Relaxed structures from a DFT study of these cases:
- a 2-atom Ir cluster on bare TiN(100)
- a single Ir adatom on bare TiN(100)
- a 3-atom Ir cluster on bare TiN(100)
- a 4-atom Ir cluster on bare TiN(100)
- a 5-atom Ir cluster on bare TiN(100)
- a 6-atom Ir cluster on bare TiN(100)

They can include metastable forms and reference structures, such as a clean host or a free molecule. Learned potentials proposed many of the starting structures, and made any amorphous part.

A slab (IrN52Ti52, net moment 1.1 μB), relaxed in r2SCAN+rVV10 with the first 52 atoms held:
105
Lattice="10.77 0 0 0 10.77 0 0 0 24.9" pbc="T T F"
N 0 0 2
Ti 2.071 0.414 2
N 4.142 0.828 2
Ti 6.214 1.243 2
N 8.285 1.657 2
Ti 10.356 2.071 2
N 1.657 2.485 2
Ti 3.728 2.9 2
N 5.799 3.314 2
Ti 7.87 3.728 2
N 9.942 4.142 2
Ti 1.243 4.556 2
N 3.314 4.971 2
Ti 5.385 5.385 2
N 7.456 5.799 2
Ti 9.527 6.214 2
N 0.828 6.628 2
Ti 2.9 7.042 2
N 4.971 7.456 2
Ti 7.042 7.87 2
N 9.113 8.285 2
Ti 0.414 8.699 2
N 2.485 9.113 2
Ti 4.556 9.527 2
N 6.628 9.942 2
Ti 8.699 10.356 2
Ti 0 0 4.112
N 2.071 0.414 4.112
Ti 4.142 0.828 4.112
N 6.214 1.243 4.112
Ti 8.285 1.657 4.112
N 10.356 2.071 4.112
Ti 1.657 2.485 4.112
N 3.728 2.9 4.112
Ti 5.799 3.314 4.112
N 7.87 3.728 4.112
Ti 9.942 4.142 4.112
N 1.243 4.556 4.112
Ti 3.314 4.971 4.112
N 5.385 5.385 4.112
Ti 7.456 5.799 4.112
N 9.527 6.214 4.112
Ti 0.828 6.628 4.112
N 2.9 7.042 4.112
Ti 4.971 7.456 4.112
N 7.042 7.87 4.112
Ti 9.113 8.285 4.112
N 0.414 8.699 4.112
Ti 2.485 9.113 4.112
N 4.556 9.527 4.112
Ti 6.628 9.942 4.112
N 8.699 10.356 4.112
Ti 2.071 0.414 6.194
Ti 6.214 1.243 6.216
N 8.286 1.658 6.241
Ti 10.366 2.064 6.233
Ti 3.721 2.889 6.233
N 5.798 3.313 6.242
Ti 7.87 3.73 6.227
N 9.942 4.141 6.242
Ti 1.242 4.557 6.216
N 3.315 4.97 6.241
Ti 5.387 5.386 6.227
N 7.456 5.799 6.238
Ti 9.525 6.213 6.227
N 0.828 6.629 6.241
Ti 2.9 7.041 6.216
N 4.97 7.458 6.242
Ti 7.043 7.868 6.227
N 9.114 8.286 6.242
Ti 0.421 8.709 6.233
Ti 4.546 9.534 6.233
N 6.627 9.941 6.241
Ti 8.698 10.355 6.216
N 4.148 0.83 6.268
N 1.655 2.491 6.268
N 2.487 9.107 6.268
N 10.764 10.768 6.268
N 2.071 0.414 8.151
Ti 8.283 1.659 8.235
Ti 5.798 3.316 8.237
Ti 9.939 4.141 8.237
Ti 3.316 4.972 8.235
Ti 7.456 5.799 8.237
Ti 0.826 6.626 8.235
Ti 4.973 7.457 8.237
Ti 9.114 8.282 8.237
Ti 6.629 9.939 8.235
Ti 10.76 0 8.331
Ti 4.152 0.829 8.332
Ti 1.657 2.496 8.332
Ti 2.485 9.103 8.332
N 6.206 1.241 8.391
N 10.339 2.081 8.37
N 3.738 2.916 8.369
N 7.871 3.729 8.389
N 1.244 4.549 8.391
N 5.386 5.384 8.389
N 9.527 6.214 8.389
N 2.898 7.05 8.391
N 7.041 7.87 8.389
N 0.404 8.682 8.37
N 4.573 9.517 8.369
N 8.706 10.357 8.391
Ir 2.075 0.416 10.103

A slab (IrN52Ti52, net moment 0.6 μB), relaxed in RPBE with the first 52 atoms held:
105
Lattice="10.77 0 0 0 10.77 0 0 0 24.9" pbc="T T F"
N 0 0 2
Ti 2.071 0.414 2
N 4.142 0.828 2
Ti 6.214 1.243 2
N 8.285 1.657 2
Ti 10.356 2.071 2
N 1.657 2.485 2
Ti 3.728 2.9 2
N 5.799 3.314 2
Ti 7.87 3.728 2
N 9.942 4.142 2
Ti 1.243 4.556 2
N 3.314 4.971 2
Ti 5.385 5.385 2
N 7.456 5.799 2
Ti 9.527 6.214 2
N 0.828 6.628 2
Ti 2.9 7.042 2
N 4.971 7.456 2
Ti 7.042 7.87 2
N 9.113 8.285 2
Ti 0.414 8.699 2
N 2.485 9.113 2
Ti 4.556 9.527 2
N 6.628 9.942 2
Ti 8.699 10.356 2
Ti 0 0 4.112
N 2.071 0.414 4.112
Ti 4.142 0.828 4.112
N 6.214 1.243 4.112
Ti 8.285 1.657 4.112
N 10.356 2.071 4.112
Ti 1.657 2.485 4.112
N 3.728 2.9 4.112
Ti 5.799 3.314 4.112
N 7.87 3.728 4.112
Ti 9.942 4.142 4.112
N 1.243 4.556 4.112
Ti 3.314 4.971 4.112
N 5.385 5.385 4.112
Ti 7.456 5.799 4.112
N 9.527 6.214 4.112
Ti 0.828 6.628 4.112
N 2.9 7.042 4.112
Ti 4.971 7.456 4.112
N 7.042 7.87 4.112
Ti 9.113 8.285 4.112
N 0.414 8.699 4.112
Ti 2.485 9.113 4.112
N 4.556 9.527 4.112
Ti 6.628 9.942 4.112
N 8.699 10.356 4.112
Ti 2.071 0.414 6.233
N 10.768 -0.001 6.31
N 4.145 0.83 6.311
Ti 6.213 1.244 6.26
N 8.286 1.658 6.278
Ti 10.365 2.065 6.28
N 1.656 2.488 6.311
Ti 3.722 2.89 6.28
N 5.798 3.313 6.279
Ti 7.87 3.73 6.272
N 9.942 4.141 6.279
Ti 1.242 4.556 6.26
N 3.314 4.97 6.278
Ti 5.387 5.385 6.272
N 7.456 5.799 6.276
Ti 9.525 6.213 6.272
N 0.828 6.629 6.278
Ti 2.9 7.042 6.26
N 4.97 7.457 6.279
Ti 7.042 7.868 6.272
N 9.114 8.285 6.279
Ti 0.42 8.708 6.28
N 2.486 9.111 6.31
Ti 4.547 9.533 6.28
N 6.627 9.941 6.278
Ti 8.699 10.355 6.261
N 2.071 0.414 8.264
Ti 8.281 1.66 8.301
Ti 5.8 3.318 8.303
Ti 9.938 4.143 8.304
Ti 3.317 4.974 8.301
Ti 7.456 5.799 8.303
Ti 0.825 6.624 8.301
Ti 4.975 7.455 8.303
Ti 9.112 8.281 8.304
Ti 6.631 9.939 8.301
Ti 4.165 0.831 8.397
Ti 1.654 2.508 8.397
Ti 2.488 9.09 8.396
Ti 10.747 10.767 8.396
N 6.209 1.242 8.484
N 10.338 2.082 8.455
N 3.739 2.917 8.455
N 7.871 3.73 8.479
N 1.243 4.552 8.484
N 5.387 5.384 8.479
N 9.526 6.214 8.479
N 2.899 7.046 8.484
N 7.041 7.869 8.479
N 0.403 8.681 8.455
N 4.574 9.516 8.455
N 8.703 10.356 8.484
Ir 2.074 0.416 10.218

A slab (IrN52Ti52, net moment 0.3 μB), relaxed in PBEsol with the first 52 atoms held:
105
Lattice="10.77 0 0 0 10.77 0 0 0 24.9" pbc="T T F"
N 0 0 2
Ti 2.071 0.414 2
N 4.142 0.828 2
Ti 6.214 1.243 2
N 8.285 1.657 2
Ti 10.356 2.071 2
N 1.657 2.485 2
Ti 3.728 2.9 2
N 5.799 3.314 2
Ti 7.87 3.728 2
N 9.942 4.142 2
Ti 1.243 4.556 2
N 3.314 4.971 2
Ti 5.385 5.385 2
N 7.456 5.799 2
Ti 9.527 6.214 2
N 0.828 6.628 2
Ti 2.9 7.042 2
N 4.971 7.456 2
Ti 7.042 7.87 2
N 9.113 8.285 2
Ti 0.414 8.699 2
N 2.485 9.113 2
Ti 4.556 9.527 2
N 6.628 9.942 2
Ti 8.699 10.356 2
Ti 0 0 4.112
N 2.071 0.414 4.112
Ti 4.142 0.828 4.112
N 6.214 1.243 4.112
Ti 8.285 1.657 4.112
N 10.356 2.071 4.112
Ti 1.657 2.485 4.112
N 3.728 2.9 4.112
Ti 5.799 3.314 4.112
N 7.87 3.728 4.112
Ti 9.942 4.142 4.112
N 1.243 4.556 4.112
Ti 3.314 4.971 4.112
N 5.385 5.385 4.112
Ti 7.456 5.799 4.112
N 9.527 6.214 4.112
Ti 0.828 6.628 4.112
N 2.9 7.042 4.112
Ti 4.971 7.456 4.112
N 7.042 7.87 4.112
Ti 9.113 8.285 4.112
N 0.414 8.699 4.112
Ti 2.485 9.113 4.112
N 4.556 9.527 4.112
Ti 6.628 9.942 4.112
N 8.699 10.356 4.112
Ti 2.071 0.414 6.179
N 4.147 0.83 6.247
Ti 6.214 1.244 6.197
N 8.286 1.658 6.219
Ti 10.366 2.065 6.212
N 1.656 2.49 6.247
Ti 3.722 2.889 6.212
N 5.798 3.313 6.221
Ti 7.87 3.731 6.203
N 9.942 4.141 6.221
Ti 1.242 4.557 6.197
N 3.315 4.97 6.219
Ti 5.388 5.386 6.203
N 7.456 5.799 6.217
Ti 9.524 6.213 6.203
N 0.827 6.629 6.219
Ti 2.9 7.041 6.197
N 4.97 7.457 6.221
Ti 7.043 7.867 6.203
N 9.114 8.285 6.221
Ti 0.42 8.709 6.212
N 2.487 9.108 6.247
Ti 4.546 9.533 6.212
N 6.627 9.941 6.219
Ti 8.698 10.355 6.197
N 10.765 10.769 6.247
N 2.071 0.414 8.159
Ti 8.279 1.661 8.197
Ti 5.798 3.319 8.199
Ti 9.936 4.141 8.199
Ti 3.318 4.976 8.197
Ti 7.456 5.799 8.198
Ti 0.824 6.622 8.197
Ti 4.976 7.457 8.199
Ti 9.114 8.279 8.199
Ti 6.633 9.937 8.197
Ti 4.177 0.833 8.273
N 10.338 2.082 8.339
Ti 1.652 2.52 8.273
N 3.739 2.917 8.339
N 0.403 8.682 8.339
Ti 2.49 9.079 8.272
N 4.574 9.516 8.339
Ti 10.736 10.765 8.272
N 6.21 1.243 8.362
N 7.871 3.731 8.357
N 1.242 4.553 8.362
N 5.388 5.384 8.357
N 9.525 6.214 8.357
N 2.9 7.046 8.362
N 7.041 7.868 8.357
N 8.702 10.355 8.362
Ir 2.075 0.416 10.049

A slab (Ir2N52Ti52, net moment 0.4 μB), relaxed in r2SCAN+rVV10 with the first 52 atoms held:
106
Lattice="10.77 0 0 0 10.77 0 0 0 24.9" pbc="T T F"
N 0 0 2
Ti 2.071 0.414 2
N 4.142 0.828 2
Ti 6.214 1.243 2
N 8.285 1.657 2
Ti 10.356 2.071 2
N 1.657 2.485 2
Ti 3.728 2.9 2
N 5.799 3.314 2
Ti 7.87 3.728 2
N 9.942 4.142 2
Ti 1.243 4.556 2
N 3.314 4.971 2
Ti 5.385 5.385 2
N 7.456 5.799 2
Ti 9.527 6.214 2
N 0.828 6.628 2
Ti 2.9 7.042 2
N 4.971 7.456 2
Ti 7.042 7.87 2
N 9.113 8.285 2
Ti 0.414 8.699 2
N 2.485 9.113 2
Ti 4.556 9.527 2
N 6.628 9.942 2
Ti 8.699 10.356 2
Ti 0 0 4.112
N 2.071 0.414 4.112
Ti 4.142 0.828 4.112
N 6.214 1.243 4.112
Ti 8.285 1.657 4.112
N 10.356 2.071 4.112
Ti 1.657 2.485 4.112
N 3.728 2.9 4.112
Ti 5.799 3.314 4.112
N 7.87 3.728 4.112
Ti 9.942 4.142 4.112
N 1.243 4.556 4.112
Ti 3.314 4.971 4.112
N 5.385 5.385 4.112
Ti 7.456 5.799 4.112
N 9.527 6.214 4.112
Ti 0.828 6.628 4.112
N 2.9 7.042 4.112
Ti 4.971 7.456 4.112
N 7.042 7.87 4.112
Ti 9.113 8.285 4.112
N 0.414 8.699 4.112
Ti 2.485 9.113 4.112
N 4.556 9.527 4.112
Ti 6.628 9.942 4.112
N 8.699 10.356 4.112
N 0 -0.001 6.243
Ti 2.074 0.425 6.21
Ti 6.2 1.25 6.237
Ti 10.356 2.071 6.211
Ti 3.741 2.892 6.237
Ti 7.868 3.717 6.21
N 9.941 4.143 6.242
Ti 1.25 4.554 6.229
Ti 5.374 5.382 6.213
N 7.457 5.8 6.239
Ti 9.533 6.217 6.221
N 0.828 6.627 6.236
Ti 2.895 7.04 6.218
N 4.971 7.456 6.243
Ti 7.046 7.873 6.217
N 9.113 8.286 6.236
Ti 0.408 8.695 6.221
N 2.485 9.113 6.239
Ti 4.568 9.53 6.213
Ti 8.692 10.359 6.229
N 4.137 0.819 6.283
N 8.29 1.656 6.262
N 1.652 2.486 6.262
N 5.805 3.323 6.283
N 3.311 4.974 6.262
N 6.631 9.938 6.262
N 6.265 1.209 8.203
N 3.676 2.933 8.203
Ti 9.937 4.152 8.235
Ti 7.466 5.818 8.229
Ti 0.821 6.629 8.236
Ti 4.971 7.456 8.235
Ti 9.121 8.284 8.236
Ti 2.476 9.094 8.229
Ti 0.005 10.761 8.236
Ti 8.327 1.643 8.309
Ti 1.615 2.499 8.308
Ti 3.289 5.005 8.309
Ti 6.653 9.908 8.31
N 2.068 0.392 8.363
Ti 4.097 0.764 8.405
N 10.356 2.071 8.404
Ti 5.844 3.379 8.405
N 7.873 3.751 8.363
N 1.221 4.571 8.367
N 5.401 5.397 8.363
N 9.53 6.215 8.386
N 2.895 7.043 8.398
N 7.047 7.87 8.398
N 0.412 8.697 8.386
N 4.54 9.515 8.362
N 8.72 10.341 8.367
Ir 6.034 1.359 10.102
Ir 3.913 2.781 10.102

A slab (Ir2N52Ti52, net moment 1.2 μB), relaxed in r2SCAN+rVV10 with the first 52 atoms held:
106
Lattice="10.77 0 0 0 10.77 0 0 0 24.9" pbc="T T F"
N 0 0 2
Ti 2.071 0.414 2
N 4.142 0.828 2
Ti 6.214 1.243 2
N 8.285 1.657 2
Ti 10.356 2.071 2
N 1.657 2.485 2
Ti 3.728 2.9 2
N 5.799 3.314 2
Ti 7.87 3.728 2
N 9.942 4.142 2
Ti 1.243 4.556 2
N 3.314 4.971 2
Ti 5.385 5.385 2
N 7.456 5.799 2
Ti 9.527 6.214 2
N 0.828 6.628 2
Ti 2.9 7.042 2
N 4.971 7.456 2
Ti 7.042 7.87 2
N 9.113 8.285 2
Ti 0.414 8.699 2
N 2.485 9.113 2
Ti 4.556 9.527 2
N 6.628 9.942 2
Ti 8.699 10.356 2
Ti 0 0 4.112
N 2.071 0.414 4.112
Ti 4.142 0.828 4.112
N 6.214 1.243 4.112
Ti 8.285 1.657 4.112
N 10.356 2.071 4.112
Ti 1.657 2.485 4.112
N 3.728 2.9 4.112
Ti 5.799 3.314 4.112
N 7.87 3.728 4.112
Ti 9.942 4.142 4.112
N 1.243 4.556 4.112
Ti 3.314 4.971 4.112
N 5.385 5.385 4.112
Ti 7.456 5.799 4.112
N 9.527 6.214 4.112
Ti 0.828 6.628 4.112
N 2.9 7.042 4.112
Ti 4.971 7.456 4.112
N 7.042 7.87 4.112
Ti 9.113 8.285 4.112
N 0.414 8.699 4.112
Ti 2.485 9.113 4.112
N 4.556 9.527 4.112
Ti 6.628 9.942 4.112
N 8.699 10.356 4.112
N 0.002 0.001 6.242
Ti 2.081 0.407 6.223
Ti 6.206 1.233 6.223
N 8.283 1.656 6.242
Ti 10.356 2.074 6.225
N 1.658 2.484 6.242
Ti 3.728 2.9 6.216
N 5.801 3.312 6.242
Ti 7.873 3.728 6.225
N 9.942 4.142 6.237
Ti 1.241 4.557 6.225
N 3.312 4.972 6.242
Ti 5.385 5.385 6.216
N 7.455 5.801 6.242
Ti 9.527 6.211 6.225
N 0.83 6.629 6.242
Ti 2.907 7.052 6.223
Ti 7.032 7.878 6.223
N 9.111 8.283 6.242
Ti 0.414 8.699 6.216
Ti 4.556 9.527 6.229
Ti 8.699 10.356 6.216
N 4.14 0.835 6.269
N 4.973 7.449 6.269
N 2.478 9.111 6.269
N 6.635 9.944 6.269
N 4.557 9.527 8.144
Ti -0.001 0.002 8.236
Ti 8.287 1.661 8.236
Ti 1.653 2.488 8.236
Ti 5.801 3.314 8.236
Ti 9.942 4.143 8.236
Ti 3.311 4.97 8.236
Ti 7.46 5.796 8.236
Ti 0.826 6.624 8.236
Ti 9.113 8.282 8.236
N 2.049 0.428 8.352
Ti 4.14 0.839 8.351
N 6.227 1.265 8.352
N 10.357 2.072 8.387
N 3.729 2.892 8.391
N 7.871 3.727 8.387
N 1.242 4.558 8.387
N 5.384 5.392 8.391
N 9.526 6.213 8.387
N 2.886 7.02 8.352
Ti 4.974 7.446 8.351
N 7.064 7.857 8.352
N 0.421 8.7 8.391
Ti 2.475 9.111 8.351
Ti 6.638 9.945 8.351
N 8.692 10.355 8.391
Ir 4.556 9.528 10.106
Ir 4.555 9.53 12.395

A slab (Ir2N52Ti52), relaxed in RPBE with the first 52 atoms held:
106
Lattice="10.77 0 0 0 10.77 0 0 0 24.9" pbc="T T F"
N 0 0 2
Ti 2.071 0.414 2
N 4.142 0.828 2
Ti 6.214 1.243 2
N 8.285 1.657 2
Ti 10.356 2.071 2
N 1.657 2.485 2
Ti 3.728 2.9 2
N 5.799 3.314 2
Ti 7.87 3.728 2
N 9.942 4.142 2
Ti 1.243 4.556 2
N 3.314 4.971 2
Ti 5.385 5.385 2
N 7.456 5.799 2
Ti 9.527 6.214 2
N 0.828 6.628 2
Ti 2.9 7.042 2
N 4.971 7.456 2
Ti 7.042 7.87 2
N 9.113 8.285 2
Ti 0.414 8.699 2
N 2.485 9.113 2
Ti 4.556 9.527 2
N 6.628 9.942 2
Ti 8.699 10.356 2
Ti 0 0 4.112
N 2.071 0.414 4.112
Ti 4.142 0.828 4.112
N 6.214 1.243 4.112
Ti 8.285 1.657 4.112
N 10.356 2.071 4.112
Ti 1.657 2.485 4.112
N 3.728 2.9 4.112
Ti 5.799 3.314 4.112
N 7.87 3.728 4.112
Ti 9.942 4.142 4.112
N 1.243 4.556 4.112
Ti 3.314 4.971 4.112
N 5.385 5.385 4.112
Ti 7.456 5.799 4.112
N 9.527 6.214 4.112
Ti 0.828 6.628 4.112
N 2.9 7.042 4.112
Ti 4.971 7.456 4.112
N 7.042 7.87 4.112
Ti 9.113 8.285 4.112
N 0.414 8.699 4.112
Ti 2.485 9.113 4.112
N 4.556 9.527 4.112
Ti 6.628 9.942 4.112
N 8.699 10.356 4.112
N 0.001 -0.001 6.28
Ti 2.074 0.424 6.255
N 4.137 0.821 6.33
Ti 6.201 1.249 6.285
N 8.289 1.656 6.301
Ti 10.356 2.071 6.256
N 1.653 2.487 6.301
Ti 3.741 2.893 6.285
N 5.804 3.321 6.33
Ti 7.867 3.718 6.255
N 9.941 4.143 6.28
Ti 1.249 4.555 6.275
N 3.311 4.973 6.301
Ti 5.375 5.381 6.258
N 7.457 5.8 6.276
Ti 9.533 6.216 6.267
N 0.828 6.627 6.274
Ti 2.895 7.039 6.263
N 4.971 7.456 6.28
Ti 7.046 7.873 6.263
N 9.113 8.286 6.274
Ti 0.409 8.696 6.267
N 2.485 9.112 6.276
Ti 4.567 9.531 6.258
N 6.63 9.939 6.301
Ti 8.692 10.358 6.275
N 6.264 1.21 8.293
N 3.677 2.933 8.293
Ti 9.938 4.152 8.302
Ti 7.467 5.818 8.296
Ti 0.821 6.629 8.303
Ti 4.971 7.456 8.301
Ti 9.121 8.283 8.303
Ti 2.475 9.094 8.296
Ti 0.004 10.76 8.302
N 2.067 0.391 8.449
Ti 8.329 1.644 8.376
Ti 1.613 2.499 8.375
N 7.875 3.751 8.449
Ti 3.289 5.007 8.377
N 5.402 5.399 8.449
N 4.54 9.514 8.449
Ti 6.653 9.905 8.377
Ti 4.097 0.764 8.487
N 10.356 2.071 8.495
Ti 5.844 3.379 8.488
N 1.222 4.571 8.456
N 9.53 6.215 8.476
N 2.895 7.045 8.489
N 7.047 7.867 8.489
N 0.411 8.697 8.476
N 8.72 10.341 8.456
Ir 6.044 1.352 10.222
Ir 3.901 2.787 10.221

A slab (Ir2N52Ti52), relaxed in PBEsol with the first 52 atoms held:
106
Lattice="10.77 0 0 0 10.77 0 0 0 24.9" pbc="T T F"
N 0 0 2
Ti 2.071 0.414 2
N 4.142 0.828 2
Ti 6.214 1.243 2
N 8.285 1.657 2
Ti 10.356 2.071 2
N 1.657 2.485 2
Ti 3.728 2.9 2
N 5.799 3.314 2
Ti 7.87 3.728 2
N 9.942 4.142 2
Ti 1.243 4.556 2
N 3.314 4.971 2
Ti 5.385 5.385 2
N 7.456 5.799 2
Ti 9.527 6.214 2
N 0.828 6.628 2
Ti 2.9 7.042 2
N 4.971 7.456 2
Ti 7.042 7.87 2
N 9.113 8.285 2
Ti 0.414 8.699 2
N 2.485 9.113 2
Ti 4.556 9.527 2
N 6.628 9.942 2
Ti 8.699 10.356 2
Ti 0 0 4.112
N 2.071 0.414 4.112
Ti 4.142 0.828 4.112
N 6.214 1.243 4.112
Ti 8.285 1.657 4.112
N 10.356 2.071 4.112
Ti 1.657 2.485 4.112
N 3.728 2.9 4.112
Ti 5.799 3.314 4.112
N 7.87 3.728 4.112
Ti 9.942 4.142 4.112
N 1.243 4.556 4.112
Ti 3.314 4.971 4.112
N 5.385 5.385 4.112
Ti 7.456 5.799 4.112
N 9.527 6.214 4.112
Ti 0.828 6.628 4.112
N 2.9 7.042 4.112
Ti 4.971 7.456 4.112
N 7.042 7.87 4.112
Ti 9.113 8.285 4.112
N 0.414 8.699 4.112
Ti 2.485 9.113 4.112
N 4.556 9.527 4.112
Ti 6.628 9.942 4.112
N 8.699 10.356 4.112
Ti 2.072 0.425 6.191
Ti 6.203 1.247 6.231
N 8.29 1.655 6.239
Ti 10.356 2.071 6.193
N 1.651 2.487 6.239
Ti 3.738 2.895 6.231
Ti 7.869 3.718 6.191
N 9.942 4.144 6.221
Ti 1.249 4.555 6.209
N 3.31 4.975 6.24
Ti 5.374 5.383 6.194
N 7.457 5.8 6.218
Ti 9.533 6.217 6.199
N 0.828 6.627 6.216
Ti 2.896 7.039 6.197
N 4.971 7.456 6.221
Ti 7.046 7.874 6.197
N 9.113 8.285 6.216
Ti 0.408 8.695 6.2
N 2.484 9.113 6.218
Ti 4.567 9.529 6.194
N 6.631 9.937 6.239
Ti 8.693 10.358 6.209
N 0 10.768 6.221
N 4.137 0.819 6.267
N 5.805 3.323 6.267
N 6.275 1.202 8.185
N 3.667 2.94 8.185
Ti 9.937 4.154 8.198
Ti 7.467 5.819 8.192
Ti 0.82 6.629 8.198
Ti 4.971 7.456 8.197
Ti 9.121 8.284 8.198
Ti 2.474 9.093 8.192
Ti 0.004 10.759 8.198
N 2.065 0.389 8.334
Ti 8.334 1.643 8.261
Ti 1.608 2.499 8.261
N 7.876 3.753 8.334
N 1.22 4.572 8.341
Ti 3.286 5.011 8.262
N 5.403 5.401 8.334
N 4.539 9.512 8.334
Ti 6.656 9.901 8.262
N 8.722 10.34 8.341
Ti 4.091 0.754 8.357
N 10.356 2.071 8.371
Ti 5.85 3.388 8.357
N 9.53 6.216 8.353
N 2.893 7.046 8.365
N 7.048 7.866 8.364
N 0.411 8.696 8.353
Ir 6.02 1.37 10.061
Ir 3.922 2.773 10.061

A slab (Ir2N52Ti52, net moment 1.1 μB), relaxed in RPBE with the first 52 atoms held:
106
Lattice="10.77 0 0 0 10.77 0 0 0 24.9" pbc="T T F"
N 0 0 2
Ti 2.071 0.414 2
N 4.142 0.828 2
Ti 6.214 1.243 2
N 8.285 1.657 2
Ti 10.356 2.071 2
N 1.657 2.485 2
Ti 3.728 2.9 2
N 5.799 3.314 2
Ti 7.87 3.728 2
N 9.942 4.142 2
Ti 1.243 4.556 2
N 3.314 4.971 2
Ti 5.385 5.385 2
N 7.456 5.799 2
Ti 9.527 6.214 2
N 0.828 6.628 2
Ti 2.9 7.042 2
N 4.971 7.456 2
Ti 7.042 7.87 2
N 9.113 8.285 2
Ti 0.414 8.699 2
N 2.485 9.113 2
Ti 4.556 9.527 2
N 6.628 9.942 2
Ti 8.699 10.356 2
Ti 0 0 4.112
N 2.071 0.414 4.112
Ti 4.142 0.828 4.112
N 6.214 1.243 4.112
Ti 8.285 1.657 4.112
N 10.356 2.071 4.112
Ti 1.657 2.485 4.112
N 3.728 2.9 4.112
Ti 5.799 3.314 4.112
N 7.87 3.728 4.112
Ti 9.942 4.142 4.112
N 1.243 4.556 4.112
Ti 3.314 4.971 4.112
N 5.385 5.385 4.112
Ti 7.456 5.799 4.112
N 9.527 6.214 4.112
Ti 0.828 6.628 4.112
N 2.9 7.042 4.112
Ti 4.971 7.456 4.112
N 7.042 7.87 4.112
Ti 9.113 8.285 4.112
N 0.414 8.699 4.112
Ti 2.485 9.113 4.112
N 4.556 9.527 4.112
Ti 6.628 9.942 4.112
N 8.699 10.356 4.112
N 0.002 0.001 6.281
Ti 2.08 0.408 6.27
N 4.141 0.834 6.31
Ti 6.207 1.234 6.27
N 8.284 1.656 6.281
Ti 10.356 2.073 6.273
N 1.658 2.484 6.281
Ti 3.728 2.9 6.261
N 5.8 3.312 6.281
Ti 7.872 3.728 6.273
N 9.942 4.142 6.277
Ti 1.241 4.557 6.273
N 3.313 4.972 6.281
Ti 5.385 5.385 6.262
N 7.455 5.8 6.281
Ti 9.527 6.211 6.273
N 0.83 6.629 6.281
Ti 2.906 7.051 6.27
N 4.972 7.45 6.311
Ti 7.033 7.877 6.27
N 9.111 8.284 6.281
Ti 0.414 8.699 6.262
N 2.48 9.111 6.311
Ti 4.556 9.527 6.28
N 6.633 9.943 6.31
Ti 8.699 10.356 6.262
N 4.557 9.527 8.234
Ti -0.001 0.003 8.304
Ti 8.288 1.661 8.305
Ti 1.653 2.489 8.305
Ti 5.802 3.314 8.304
Ti 9.942 4.143 8.306
Ti 3.311 4.97 8.304
Ti 7.46 5.795 8.305
Ti 0.825 6.624 8.305
Ti 9.113 8.281 8.304
N 2.049 0.428 8.438
Ti 4.139 0.842 8.422
N 6.227 1.264 8.438
N 2.886 7.02 8.438
Ti 4.974 7.443 8.422
N 7.064 7.857 8.438
Ti 2.472 9.11 8.422
Ti 6.641 9.945 8.422
N 10.357 2.072 8.476
N 3.729 2.895 8.481
N 7.871 3.727 8.476
N 1.242 4.558 8.476
N 5.384 5.39 8.481
N 9.526 6.213 8.476
N 0.419 8.7 8.481
N 8.694 10.355 8.481
Ir 4.556 9.528 10.227
Ir 4.556 9.529 12.536

A slab (Ir2N52Ti52, net moment 0.9 μB), relaxed in PBEsol with the first 52 atoms held:
106
Lattice="10.77 0 0 0 10.77 0 0 0 24.9" pbc="T T F"
N 0 0 2
Ti 2.071 0.414 2
N 4.142 0.828 2
Ti 6.214 1.243 2
N 8.285 1.657 2
Ti 10.356 2.071 2
N 1.657 2.485 2
Ti 3.728 2.9 2
N 5.799 3.314 2
Ti 7.87 3.728 2
N 9.942 4.142 2
Ti 1.243 4.556 2
N 3.314 4.971 2
Ti 5.385 5.385 2
N 7.456 5.799 2
Ti 9.527 6.214 2
N 0.828 6.628 2
Ti 2.9 7.042 2
N 4.971 7.456 2
Ti 7.042 7.87 2
N 9.113 8.285 2
Ti 0.414 8.699 2
N 2.485 9.113 2
Ti 4.556 9.527 2
N 6.628 9.942 2
Ti 8.699 10.356 2
Ti 0 0 4.112
N 2.071 0.414 4.112
Ti 4.142 0.828 4.112
N 6.214 1.243 4.112
Ti 8.285 1.657 4.112
N 10.356 2.071 4.112
Ti 1.657 2.485 4.112
N 3.728 2.9 4.112
Ti 5.799 3.314 4.112
N 7.87 3.728 4.112
Ti 9.942 4.142 4.112
N 1.243 4.556 4.112
Ti 3.314 4.971 4.112
N 5.385 5.385 4.112
Ti 7.456 5.799 4.112
N 9.527 6.214 4.112
Ti 0.828 6.628 4.112
N 2.9 7.042 4.112
Ti 4.971 7.456 4.112
N 7.042 7.87 4.112
Ti 9.113 8.285 4.112
N 0.414 8.699 4.112
Ti 2.485 9.113 4.112
N 4.556 9.527 4.112
Ti 6.628 9.942 4.112
N 8.699 10.356 4.112
N 0.002 0.002 6.223
Ti 2.081 0.407 6.206
N 4.14 0.835 6.248
Ti 6.207 1.233 6.206
N 8.283 1.656 6.223
Ti 10.356 2.074 6.206
N 1.658 2.484 6.223
Ti 3.728 2.9 6.196
N 5.801 3.312 6.223
Ti 7.873 3.728 6.205
N 9.942 4.142 6.218
Ti 1.24 4.557 6.205
N 3.312 4.973 6.223
Ti 5.385 5.385 6.197
N 7.455 5.8 6.223
Ti 9.527 6.211 6.205
N 0.83 6.629 6.223
Ti 2.907 7.051 6.206
N 4.973 7.449 6.248
Ti 7.032 7.877 6.206
N 9.111 8.283 6.223
Ti 0.414 8.699 6.197
N 2.478 9.111 6.248
Ti 4.556 9.527 6.22
N 6.635 9.944 6.248
Ti 8.699 10.356 6.197
N 4.557 9.527 8.135
Ti 0 0.003 8.201
Ti 8.288 1.662 8.201
Ti 1.653 2.488 8.201
Ti 5.802 3.314 8.2
Ti 9.942 4.143 8.2
Ti 3.31 4.971 8.2
Ti 7.461 5.796 8.201
Ti 0.826 6.624 8.201
Ti 9.113 8.281 8.2
N 2.047 0.429 8.327
Ti 4.139 0.844 8.302
N 6.228 1.267 8.327
N 2.885 7.018 8.327
Ti 4.975 7.441 8.302
N 7.066 7.856 8.327
Ti 2.47 9.11 8.302
Ti 6.643 9.945 8.302
N 10.357 2.072 8.354
N 3.729 2.896 8.358
N 7.872 3.727 8.354
N 1.242 4.558 8.354
N 5.385 5.388 8.358
N 9.526 6.212 8.354
N 0.418 8.699 8.358
N 8.695 10.355 8.358
Ir 4.556 9.528 10.077
Ir 4.556 9.529 12.334
